Relaxed structures from a DFT study of gaseous FeCp; name: (cyclopentadienyl)iron

They can include metastable forms and fragments. An ion may have rearranged or come apart. Learned potentials proposed many of the starting structures.

The neutral form of FeCp (5 C, 1 Fe and 5 H atoms, sextet), relaxed in ωB97X-D3(BJ):
11
pbc="F F F"
Fe 1.585 0.616 0.516
C 0.275 -1.171 -0.226
C 0.229 -0.137 -1.191
C -0.36 1.003 -0.585
C -0.676 0.669 0.759
C -0.281 -0.676 0.978
H 0.687 -2.159 -0.374
H 0.591 -0.2 -2.207
H -0.54 1.955 -1.063
H -1.136 1.322 1.486
H -0.373 -1.222 1.906

The cation of FeCp (5 C, 1 Fe and 5 H atoms, charge +1, quintet), relaxed in ωB97X-D3(BJ):
11
pbc="F F F"
Fe 1.493 0.576 0.453
C 0.296 -1.169 -0.221
C 0.256 -0.123 -1.187
C -0.342 1.021 -0.573
C -0.664 0.673 0.774
C -0.271 -0.678 0.985
H 0.694 -2.162 -0.377
H 0.596 -0.191 -2.211
H -0.543 1.968 -1.052
H -1.139 1.317 1.501
H -0.375 -1.232 1.908

The anion of FeCp (5 C, 1 Fe and 5 H atoms, charge -1, quintet), relaxed in ωB97X-D3(BJ):
11
pbc="F F F"
Fe 0.044 -0.283 -1.86
C -0.982 -0.65 0.358
C 0.358 -1.096 0.418
C 1.202 0.014 0.166
C 0.377 1.149 -0.05
C -0.974 0.733 0.068
H -1.861 -1.27 0.468
H 0.68 -2.113 0.595
H 2.283 -0.001 0.148
H 0.718 2.155 -0.253
H -1.846 1.361 -0.058
